Relaxed structures from a DFT study of interstitial Li at the I1 stacking fault on (0001) in AlN (P63mc)

They can include metastable forms and reference structures, such as a clean host or a free molecule. Learned potentials proposed many of the starting structures, and made any amorphous part.

A guest at one site (Al132LiN132, charge +1), relaxed in r2SCAN:
265
Lattice="9.3213 -5.3817 0 0 10.7633 0 -1.5536 0.8969 27.4203" pbc="T T T"
N 4.66 -2.688 1.879
N 7.77 -2.69 1.879
N 0 0.001 1.885
N 3.107 0.002 1.889
N 6.214 0.001 1.885
N 1.555 2.69 1.889
N 4.659 2.69 1.889
N 7.766 2.691 1.879
N 0.001 5.38 1.879
N 3.107 5.382 1.885
N 6.213 5.38 1.879
N 1.555 8.075 1.879
Al 7.764 -4.484 2.456
Al 3.107 -1.794 2.463
Al 6.216 -1.797 2.456
Al 1.552 0.897 2.466
Al 4.662 0.897 2.466
Al 7.771 0.898 2.456
Al 0 3.588 2.463
Al 3.107 3.59 2.466
Al 6.214 3.588 2.463
Al 1.551 6.282 2.456
Al 4.663 6.282 2.456
Al -0.001 8.966 2.456
N 3.107 -1.79 4.371
N 6.219 -1.8 4.359
N 1.548 0.894 4.381
N 4.667 0.894 4.381
N 7.776 0.897 4.359
N 0.003 3.587 4.371
N 3.107 3.595 4.381
N 6.211 3.587 4.371
N 1.55 6.287 4.359
N 4.664 6.287 4.359
N 7.759 6.278 4.359
N -0.005 8.963 4.359
Al 4.664 -2.686 4.946
Al 7.77 -2.695 4.946
Al 3.107 0 4.947
Al 6.235 -0.012 4.923
Al 1.553 2.692 4.947
Al 4.661 2.692 4.947
Al 7.766 2.687 4.946
Al 0.005 5.383 4.946
Al 3.107 5.406 4.923
Al 6.209 5.383 4.946
Al 1.55 8.077 4.946
Al -0.021 10.752 4.923
N 6.265 -0.029 6.829
N 3.107 5.44 6.829
N -0.05 10.735 6.829
N 4.665 -2.676 6.853
N 7.779 -2.701 6.853
N 3.107 0.023 6.871
N 1.573 2.68 6.871
N 4.641 2.68 6.871
N 7.757 2.68 6.853
N 0.015 5.378 6.853
N 6.199 5.378 6.853
N 1.55 8.088 6.853
Al 3.107 -1.791 7.448
Al 6.229 -1.81 7.443
Al 1.465 0.846 7.36
Al 4.749 0.846 7.36
Al 7.789 0.893 7.443
Al 0.002 3.587 7.448
Al 6.212 3.587 7.448
Al 3.107 3.69 7.36
Al 1.547 6.3 7.443
Al 4.667 6.3 7.443
Al 7.746 6.274 7.443
Al -0.015 8.954 7.443
Li 3.107 1.794 8.548
N 7.777 -4.478 9.342
N 6.204 -1.789 9.342
N 1.584 0.915 9.316
N 4.631 0.915 9.316
N 7.759 0.904 9.342
N -0.018 3.599 9.347
N 3.107 3.554 9.316
N 6.232 3.599 9.347
N 1.553 6.268 9.342
N 4.661 6.268 9.342
N 3.107 8.949 9.347
N 0.01 8.975 9.342
Al 7.755 -2.685 9.947
Al 0.009 0.006 9.939
Al 6.205 0.006 9.939
Al 7.78 2.697 9.947
Al -0.011 5.39 9.947
Al 3.107 5.371 9.939
Al 6.225 5.39 9.947
Al 1.552 8.059 9.947
Al 4.662 8.059 9.947
Al 3.107 -0.067 9.994
Al 1.495 2.725 9.994
Al 4.719 2.725 9.994
N 7.765 -2.687 11.84
N 0.009 0.005 11.832
N 6.205 0.005 11.832
N 7.771 2.695 11.84
N -0.004 5.383 11.84
N 3.107 5.372 11.832
N 6.218 5.383 11.84
N 1.555 8.069 11.84
N 4.659 8.069 11.84
N 3.107 -0.006 11.859
N 1.548 2.694 11.859
N 4.666 2.694 11.859
Al 7.771 -4.481 12.442
Al 6.21 -1.792 12.442
Al 7.764 0.9 12.442
Al 1.553 6.275 12.442
Al 4.661 6.275 12.442
Al 0.004 8.971 12.442
Al 1.551 0.896 12.459
Al 4.663 0.896 12.459
Al -0.012 3.595 12.458
Al 3.107 3.591 12.459
Al 6.226 3.595 12.458
Al 3.107 8.956 12.458
N 7.77 -4.484 14.345
N 6.213 -1.792 14.345
N 7.766 0.898 14.345
N 1.554 6.277 14.345
N 4.66 6.277 14.345
N 0.001 8.972 14.345
N 1.554 0.898 14.354
N 4.66 0.898 14.354
N -0.003 3.59 14.354
N 3.107 3.588 14.354
N 6.217 3.59 14.354
N 3.107 8.967 14.354
Al 6.214 -3.587 14.958
Al 4.661 -0.898 14.966
Al 7.764 -0.895 14.964
Al -0.002 1.795 14.965
Al 3.107 1.794 14.969
Al 6.216 1.795 14.966
Al 1.552 4.486 14.965
Al 4.662 4.486 14.966
Al 7.771 4.487 14.964
Al 0 7.176 14.958
Al 3.107 7.172 14.964
Al 1.553 9.865 14.966
N 6.214 -3.587 16.851
N 1.553 -0.897 16.855
N 4.661 -0.897 16.855
N 7.767 -0.896 16.854
N 0 1.795 16.855
N 3.107 1.794 16.858
N 6.214 1.795 16.855
N 1.553 4.485 16.855
N 4.661 4.485 16.855
N 7.769 4.486 16.854
N 0 7.176 16.851
N 3.107 7.175 16.854
Al 7.767 -4.484 17.453
Al 3.107 -1.794 17.453
Al 6.214 -1.794 17.453
Al 1.553 0.897 17.455
Al 4.661 0.897 17.455
Al 7.768 0.898 17.453
Al -0.001 3.589 17.453
Al 3.107 3.589 17.455
Al 6.215 3.589 17.453
Al 1.553 6.279 17.453
Al 4.661 6.279 17.453
Al 0 8.969 17.453
N 7.767 -4.484 19.347
N 3.107 -1.794 19.347
N 6.214 -1.794 19.347
N 1.553 0.897 19.348
N 4.661 0.897 19.348
N 7.768 0.898 19.347
N 0 3.588 19.347
N 3.107 3.589 19.348
N 6.214 3.588 19.347
N 1.553 6.279 19.347
N 4.661 6.279 19.347
N 0 8.97 19.347
Al 6.214 -3.587 19.943
Al 1.553 -0.897 19.942
Al 4.661 -0.897 19.942
Al 7.768 -0.896 19.942
Al 0 1.795 19.942
Al 3.107 1.794 19.942
Al 6.214 1.794 19.942
Al 1.553 4.485 19.942
Al 4.661 4.485 19.942
Al 7.768 4.485 19.942
Al 0 7.176 19.943
Al 3.107 7.176 19.942
N 6.214 -3.587 21.839
N 1.553 -0.896 21.839
N 4.661 -0.897 21.839
N 7.768 -0.896 21.839
N 0 1.794 21.838
N 3.107 1.794 21.838
N 6.214 1.794 21.839
N 1.553 4.485 21.838
N 4.661 4.485 21.839
N 7.768 4.485 21.839
N 0 7.176 21.839
N 3.107 7.176 21.839
Al 7.768 -4.484 22.429
Al 3.107 -1.793 22.429
Al 6.214 -1.793 22.429
Al 1.553 0.898 22.429
Al 4.66 0.898 22.429
Al 7.768 0.897 22.429
Al 0 3.588 22.429
Al 3.107 3.588 22.429
Al 6.214 3.588 22.429
Al 1.554 6.279 22.429
Al 4.661 6.279 22.429
Al 0 8.97 22.429
N 7.768 -4.484 24.328
N 3.107 -1.793 24.328
N 6.214 -1.793 24.328
N 1.553 0.898 24.328
N 4.66 0.898 24.328
N 7.768 0.897 24.328
N 0 3.588 24.328
N 3.107 3.588 24.328
N 6.214 3.588 24.328
N 1.554 6.279 24.328
N 4.661 6.279 24.328
N 0 8.97 24.328
Al 6.214 -3.588 24.914
Al 1.554 -0.895 24.914
Al 4.661 -0.896 24.914
Al 7.769 -0.897 24.914
Al 0 1.795 24.916
Al 3.107 1.795 24.916
Al 6.214 1.794 24.914
Al 1.554 4.485 24.916
Al 4.66 4.485 24.914
Al 7.768 4.486 24.914
Al 0 7.176 24.914
Al 3.107 7.176 24.914
N 6.214 -3.588 26.816
N 1.554 -0.894 26.816
N 4.661 -0.896 26.816
N 7.77 -0.897 26.816
N 0 1.795 26.819
N 3.107 1.795 26.819
N 6.214 1.794 26.816
N 1.554 4.485 26.819
N 4.659 4.484 26.816
N 7.767 4.486 26.816
N 0.001 7.176 26.816
N 3.106 7.176 26.816
Al 7.768 -4.484 27.399
Al 3.107 -1.792 27.396
Al 6.215 -1.793 27.396
Al 1.554 0.898 27.402
Al 4.66 0.898 27.399
Al 0.001 3.588 27.402
Al 3.107 3.588 27.402
Al 6.213 3.588 27.396
Al -1.553 6.278 27.396
Al 1.554 6.279 27.399
Al 4.66 6.278 27.396
Al 0.001 8.971 27.396

A guest at one site (Al132LiN132, charge +1), relaxed in r2SCAN:
265
Lattice="9.3213 -5.3817 0 0 10.7633 0 -1.5536 0.8969 27.4203" pbc="T T T"
N 7.769 -2.695 1.889
N 3.107 -0.003 1.885
N 6.215 -0.005 1.879
N 1.552 2.687 1.889
N 4.658 2.688 1.879
N 7.769 2.69 1.879
N 0 5.379 1.885
N 3.106 5.377 1.879
N 6.214 5.379 1.885
N 1.552 8.071 1.879
N 4.663 8.07 1.879
N 0 10.762 1.889
Al 6.214 -1.797 2.463
Al 1.555 0.893 2.466
Al 4.664 0.895 2.457
Al 7.765 0.897 2.457
Al 0 3.587 2.466
Al 3.107 3.585 2.463
Al 6.213 3.581 2.457
Al 1.556 6.279 2.457
Al 4.657 6.276 2.457
Al 7.766 6.275 2.466
Al 0 8.966 2.463
Al 3.108 8.963 2.457
N 6.217 -1.798 4.372
N 1.559 0.891 4.382
N 4.669 0.893 4.36
N 7.764 0.902 4.36
N 0 3.592 4.382
N 3.104 3.583 4.372
N 6.209 3.578 4.36
N 1.557 6.283 4.36
N 4.652 6.275 4.36
N 7.762 6.272 4.382
N 0 8.97 4.372
N 3.112 8.96 4.36
Al 7.767 -2.693 4.948
Al 3.128 -0.015 4.923
Al 6.219 -0.002 4.947
Al 1.554 2.688 4.948
Al 4.658 2.683 4.947
Al 7.765 2.692 4.947
Al 0 5.403 4.923
Al 3.102 5.379 4.947
Al 6.193 5.367 4.923
Al 1.556 8.074 4.947
Al 4.663 8.065 4.947
Al 0 10.76 4.948
N 3.157 -0.032 6.829
N 6.164 5.35 6.829
N 0 5.437 6.829
N 7.787 -2.705 6.871
N 0 0.02 6.871
N 6.229 -0.007 6.853
N 1.533 2.677 6.871
N 4.65 2.677 6.853
N 7.764 2.703 6.853
N 3.092 5.375 6.853
N 1.557 8.085 6.853
N 4.671 8.059 6.853
Al 6.216 -1.798 7.448
Al 1.642 0.843 7.36
Al 4.682 0.89 7.444
Al 7.761 0.915 7.444
Al 3.105 3.584 7.448
Al 6.199 3.569 7.444
Al 0 3.687 7.36
Al 7.679 6.225 7.36
Al 1.56 6.297 7.444
Al 4.639 6.271 7.444
Al 0 8.969 7.448
Al 3.122 8.95 7.444
Li 0 1.791 8.549
N 7.798 -4.47 9.317
N 6.196 -1.786 9.348
N 1.523 0.912 9.317
N 4.651 0.9 9.342
N 7.767 0.883 9.342
N 0 3.55 9.317
N 3.125 3.595 9.348
N 6.224 3.59 9.342
N 1.554 6.265 9.342
N 4.67 6.282 9.342
N 0 8.946 9.348
N 3.097 8.972 9.342
Al 3.098 0.003 9.939
Al 6.203 0.005 9.948
Al 4.673 2.694 9.948
Al 7.766 2.674 9.948
Al 0 5.368 9.939
Al 3.118 5.387 9.948
Al 6.223 5.384 9.939
Al 1.555 8.056 9.948
Al 4.648 8.075 9.948
Al 7.709 -2.66 9.995
Al 1.612 2.722 9.995
Al 0 10.693 9.995
N 3.098 0.002 11.832
N 6.21 -0.002 11.84
N 4.663 2.691 11.84
N 7.769 2.684 11.84
N 0 5.369 11.832
N 3.111 5.38 11.84
N 6.223 5.384 11.832
N 1.552 8.066 11.84
N 4.658 8.073 11.84
N 7.762 -2.69 11.859
N 1.559 2.691 11.859
N 0 10.754 11.86
Al 4.657 0.897 12.443
Al 7.767 0.89 12.443
Al 6.218 3.586 12.443
Al 1.554 6.272 12.443
Al 4.664 6.279 12.443
Al 3.103 8.968 12.443
Al 6.202 -1.79 12.458
Al 1.556 0.893 12.46
Al 0 3.588 12.46
Al 3.119 3.592 12.458
Al 7.765 6.275 12.46
Al 0 8.953 12.458
N 4.658 0.895 14.346
N 7.768 0.892 14.345
N 6.216 3.587 14.345
N 1.553 6.274 14.345
N 4.663 6.276 14.346
N 3.105 8.968 14.345
N 6.211 -1.795 14.354
N 1.553 0.894 14.355
N 0 3.585 14.355
N 3.109 3.586 14.354
N 7.768 6.276 14.355
N 0 8.964 14.354
Al 4.657 -0.898 14.964
Al 7.766 -0.899 14.966
Al 0 1.791 14.97
Al 3.108 1.792 14.966
Al 6.214 1.791 14.959
Al 1.555 4.483 14.966
Al 4.664 4.484 14.964
Al 7.768 4.48 14.966
Al 0 7.169 14.964
Al 3.107 7.173 14.959
Al 6.213 7.173 14.966
Al 1.553 9.862 14.966
N 4.659 -0.899 16.855
N 7.767 -0.9 16.856
N 0 1.791 16.858
N 3.107 1.791 16.856
N 6.214 1.791 16.851
N 1.554 4.482 16.856
N 4.662 4.482 16.855
N 7.768 4.481 16.856
N 0 7.171 16.855
N 3.107 7.173 16.851
N 6.214 7.173 16.856
N 1.553 9.863 16.856
Al 6.213 -1.796 17.454
Al 1.554 0.894 17.455
Al 4.661 0.894 17.454
Al 7.767 0.894 17.454
Al 0 3.585 17.455
Al 3.108 3.585 17.454
Al 6.214 3.584 17.454
Al 1.554 6.276 17.454
Al 4.66 6.276 17.453
Al 7.767 6.275 17.455
Al 0 8.966 17.454
Al 3.107 8.966 17.454
N 6.214 -1.797 19.347
N 1.554 0.894 19.348
N 4.661 0.894 19.347
N 7.767 0.894 19.347
N 0 3.585 19.348
N 3.107 3.585 19.348
N 6.214 3.584 19.347
N 1.554 6.276 19.347
N 4.66 6.276 19.347
N 7.767 6.275 19.348
N 0 8.966 19.348
N 3.107 8.966 19.347
Al 4.66 -0.9 19.942
Al 7.767 -0.9 19.942
Al 0 1.791 19.943
Al 3.107 1.791 19.943
Al 6.214 1.791 19.943
Al 1.554 4.482 19.943
Al 4.661 4.482 19.942
Al 7.768 4.481 19.943
Al 0 7.172 19.942
Al 3.107 7.173 19.943
Al 6.214 7.173 19.942
Al 1.553 9.863 19.943
N 4.66 -0.9 21.839
N 7.767 -0.9 21.839
N 0 1.791 21.839
N 3.107 1.791 21.839
N 6.214 1.791 21.839
N 1.553 4.482 21.839
N 4.661 4.482 21.839
N 7.768 4.482 21.839
N 0 7.172 21.839
N 3.107 7.172 21.839
N 6.214 7.173 21.839
N 1.553 9.863 21.839
Al 6.214 -1.797 22.43
Al 1.553 0.894 22.429
Al 4.66 0.894 22.43
Al 7.768 0.894 22.43
Al 0 3.585 22.43
Al 3.107 3.585 22.429
Al 6.214 3.585 22.43
Al 1.553 6.276 22.43
Al 4.661 6.276 22.43
Al 7.768 6.276 22.429
Al 0 8.966 22.429
Al 3.107 8.966 22.43
N 6.215 -1.797 24.329
N 1.553 0.894 24.329
N 4.661 0.894 24.329
N 7.768 0.893 24.329
N -0.001 3.584 24.329
N 3.107 3.585 24.329
N 6.214 3.585 24.329
N 1.553 6.275 24.329
N 4.661 6.276 24.329
N 7.768 6.276 24.329
N 0 8.967 24.329
N 3.107 8.966 24.329
Al 4.661 -0.9 24.915
Al 7.768 -0.9 24.916
Al 0 1.791 24.916
Al 3.107 1.791 24.915
Al 6.214 1.791 24.915
Al 1.553 4.481 24.915
Al 4.66 4.482 24.915
Al 7.768 4.483 24.915
Al -0.001 7.172 24.915
Al 3.107 7.172 24.915
Al 6.214 7.173 24.916
Al 1.553 9.864 24.915
N 4.662 -0.901 26.816
N 7.768 -0.9 26.819
N -0.001 1.791 26.819
N 3.107 1.79 26.816
N 6.215 1.791 26.816
N 1.552 4.481 26.816
N 4.66 4.482 26.816
N 7.768 4.484 26.816
N -0.001 7.173 26.816
N 3.107 7.172 26.816
N 6.214 7.173 26.819
N 1.554 9.864 26.816
Al 6.215 -1.797 27.402
Al 1.553 0.894 27.4
Al 4.661 0.893 27.397
Al 7.768 0.894 27.4
Al -0.001 3.585 27.402
Al 3.106 3.585 27.397
Al 6.215 3.586 27.397
Al 1.553 6.275 27.397
Al 4.661 6.276 27.4
Al 7.768 6.276 27.402
Al -0.001 8.967 27.397
Al 3.108 8.967 27.397

A guest at one site (Al132LiN132, charge +1), relaxed in r2SCAN:
265
Lattice="9.3213 -5.3817 0 0 10.7633 0 -1.5536 0.8969 27.4203" pbc="T T T"
N 4.663 -2.692 1.887
N 7.771 -2.692 1.889
N 0.003 -0.001 1.889
N 3.108 0 1.886
N 6.216 -0.002 1.887
N 1.556 2.689 1.889
N 4.663 2.69 1.887
N 7.771 2.689 1.887
N 0.003 5.378 1.886
N 3.11 5.38 1.887
N 6.219 5.381 1.886
N 1.556 8.071 1.887
Al 7.771 -4.486 2.473
Al 3.109 -1.794 2.467
Al 6.217 -1.795 2.47
Al 1.556 0.896 2.473
Al 4.662 0.896 2.467
Al 7.771 0.895 2.467
Al 0.003 3.586 2.473
Al 3.11 3.586 2.47
Al 6.217 3.587 2.467
Al 1.556 6.276 2.467
Al 4.664 6.277 2.467
Al 0.003 8.968 2.47
N 7.772 -4.485 4.38
N 3.109 -1.793 4.37
N 6.217 -1.795 4.376
N 1.555 0.897 4.38
N 4.661 0.896 4.37
N 7.771 0.894 4.37
N 0.003 3.585 4.38
N 3.11 3.586 4.376
N 6.218 3.588 4.37
N 1.555 6.275 4.37
N 4.665 6.277 4.37
N 0.003 8.968 4.376
Al 6.215 0.002 4.947
Al 4.667 2.689 4.947
Al 7.768 2.687 4.947
Al 3.111 5.384 4.947
Al 1.558 8.068 4.947
Al 4.66 8.071 4.947
Al 7.769 -2.691 4.957
Al 3.11 -0.001 4.954
Al 1.557 2.69 4.957
Al 0.002 5.38 4.954
Al 6.217 5.38 4.954
Al 0.002 10.76 4.957
N 7.764 -2.689 6.873
N 3.107 0 6.863
N 6.212 0.006 6.851
N 1.562 2.693 6.873
N 4.671 2.69 6.851
N 7.767 2.682 6.85
N 0.002 5.377 6.863
N 3.114 5.387 6.85
N 6.22 5.382 6.863
N 1.56 8.064 6.851
N 4.655 8.072 6.851
N 0.002 10.755 6.873
Al 7.77 -4.486 7.439
Al 6.196 -1.783 7.414
Al 1.557 0.895 7.439
Al 4.661 0.9 7.438
Al 7.767 0.891 7.438
Al 0.002 3.587 7.439
Al 3.13 3.599 7.414
Al 6.222 3.586 7.438
Al 1.559 6.273 7.438
Al 4.665 6.282 7.438
Al 0.002 8.944 7.414
Al 3.104 8.968 7.438
N 6.166 -1.766 9.32
N 4.652 0.907 9.344
N 7.766 0.881 9.344
N 3.16 3.616 9.32
N 6.232 3.59 9.344
N 1.56 6.262 9.344
N 4.674 6.288 9.344
N 0.002 8.91 9.32
N 3.095 8.972 9.344
N 7.79 -4.475 9.363
N 1.536 0.907 9.363
N 0.002 3.564 9.363
Al 7.682 -2.641 9.852
Al 3.108 0 9.939
Al 6.202 0.015 9.934
Al 1.645 2.741 9.852
Al 4.685 2.694 9.934
Al 7.764 2.669 9.934
Al 0.002 5.378 9.939
Al 3.124 5.397 9.934
Al 6.218 5.381 9.939
Al 1.563 8.05 9.934
Al 4.642 8.076 9.934
Al 0.002 10.66 9.852
Li 0.002 1.793 11.039
N 4.672 -2.698 11.833
N 7.8 -2.709 11.808
N 0.002 0.032 11.808
N 3.128 -0.012 11.839
N 6.226 -0.006 11.833
N 1.527 2.673 11.808
N 4.654 2.684 11.833
N 7.77 2.7 11.833
N 0.002 5.402 11.84
N 3.1 5.375 11.833
N 6.198 5.37 11.84
N 1.556 8.082 11.833
Al 6.225 -1.8 12.431
Al 4.676 0.892 12.439
Al 7.767 0.909 12.439
Al 3.101 3.582 12.431
Al 6.207 3.577 12.439
Al 1.559 6.291 12.439
Al 4.65 6.273 12.439
Al 0.002 8.978 12.431
Al 3.12 8.959 12.439
Al 1.615 0.861 12.484
Al 0.002 3.655 12.484
Al 7.711 6.243 12.484
N 3.112 -1.797 14.343
N 6.224 -1.799 14.335
N 4.666 0.895 14.343
N 7.77 0.899 14.343
N 3.103 3.582 14.335
N 6.214 3.585 14.343
N 1.556 6.28 14.343
N 4.66 6.276 14.343
N 0.002 8.976 14.335
N 1.561 0.893 14.358
N 0.002 3.592 14.358
N 7.765 6.274 14.358
Al 4.666 -0.9 14.956
Al 7.764 -0.891 14.967
Al 0.002 1.793 14.965
Al 3.119 1.794 14.967
Al 6.217 1.793 14.961
Al 1.562 4.49 14.967
Al 4.66 4.482 14.956
Al 7.767 4.475 14.967
Al 0.002 7.178 14.956
Al 3.11 7.174 14.961
Al 6.208 7.176 14.967
Al 1.559 9.857 14.967
N 4.665 -0.899 16.847
N 4.661 4.482 16.847
N 0.002 7.176 16.847
N 6.215 -3.589 16.853
N 7.769 -0.897 16.853
N 0.002 1.793 16.851
N 3.111 1.793 16.853
N 6.217 1.793 16.851
N 1.557 4.484 16.853
N 7.77 4.482 16.853
N 3.11 7.174 16.851
N 1.556 9.864 16.853
Al 7.77 -4.487 17.454
Al 3.112 -1.796 17.453
Al 6.216 -1.795 17.456
Al 1.557 0.895 17.454
Al 4.665 0.894 17.453
Al 7.771 0.898 17.453
Al 0.003 3.587 17.454
Al 3.11 3.587 17.456
Al 6.215 3.586 17.453
Al 1.556 6.279 17.453
Al 4.662 6.276 17.453
Al 0.003 8.967 17.456
N 7.77 -4.486 19.345
N 3.11 -1.795 19.345
N 6.217 -1.795 19.346
N 1.556 0.896 19.345
N 4.664 0.895 19.345
N 7.771 0.896 19.345
N 0.003 3.586 19.345
N 3.11 3.586 19.346
N 6.216 3.587 19.345
N 1.556 6.278 19.345
N 4.663 6.277 19.345
N 0.003 8.968 19.346
Al 6.216 -3.589 19.944
Al 1.557 -0.898 19.944
Al 4.663 -0.898 19.945
Al 7.77 -0.898 19.944
Al 0.003 1.793 19.944
Al 3.11 1.792 19.944
Al 6.217 1.793 19.944
Al 1.556 4.484 19.944
Al 4.663 4.483 19.945
Al 7.77 4.483 19.944
Al 0.003 7.174 19.945
Al 3.11 7.174 19.944
N 6.217 -3.589 21.838
N 1.556 -0.898 21.838
N 4.663 -0.898 21.839
N 7.77 -0.898 21.838
N 0.003 1.793 21.838
N 3.11 1.792 21.838
N 6.217 1.792 21.838
N 1.556 4.483 21.838
N 4.663 4.483 21.839
N 7.77 4.483 21.838
N 0.003 7.174 21.839
N 3.11 7.174 21.838
Al 7.77 -4.486 22.433
Al 3.11 -1.795 22.433
Al 6.217 -1.795 22.433
Al 1.556 0.896 22.433
Al 4.663 0.896 22.433
Al 7.77 0.896 22.433
Al 0.003 3.586 22.433
Al 3.11 3.586 22.433
Al 6.217 3.586 22.433
Al 1.556 6.277 22.433
Al 4.663 6.277 22.433
Al 0.003 8.968 22.433
N 7.77 -4.486 24.329
N 3.11 -1.795 24.33
N 6.217 -1.795 24.329
N 1.556 0.896 24.33
N 4.663 0.896 24.33
N 7.77 0.895 24.33
N 0.003 3.586 24.329
N 3.11 3.586 24.33
N 6.217 3.586 24.33
N 1.556 6.277 24.33
N 4.663 6.277 24.33
N 0.003 8.968 24.33
Al 6.217 -3.589 24.92
Al 1.556 -0.898 24.92
Al 4.664 -0.899 24.92
Al 7.77 -0.899 24.92
Al 0.002 1.793 24.92
Al 3.11 1.792 24.92
Al 6.217 1.792 24.92
Al 1.556 4.483 24.92
Al 4.663 4.483 24.92
Al 7.77 4.484 24.92
Al 0.003 7.174 24.92
Al 3.11 7.174 24.92
N 6.217 -3.589 26.819
N 1.556 -0.898 26.819
N 4.664 -0.899 26.819
N 7.77 -0.899 26.819
N 0.002 1.793 26.819
N 3.11 1.792 26.819
N 6.217 1.792 26.819
N 1.556 4.483 26.819
N 4.663 4.483 26.819
N 7.77 4.484 26.819
N 0.003 7.174 26.819
N 3.11 7.174 26.819
Al 3.11 -1.795 27.405
Al 6.217 -1.795 27.407
Al -1.551 0.896 27.407
Al 1.555 0.896 27.405
Al 4.663 0.895 27.405
Al 0.002 3.586 27.407
Al 3.11 3.587 27.405
Al 6.217 3.586 27.405
Al -1.551 6.276 27.405
Al 1.556 6.277 27.405
Al 4.664 6.278 27.405
Al 0.002 8.968 27.405
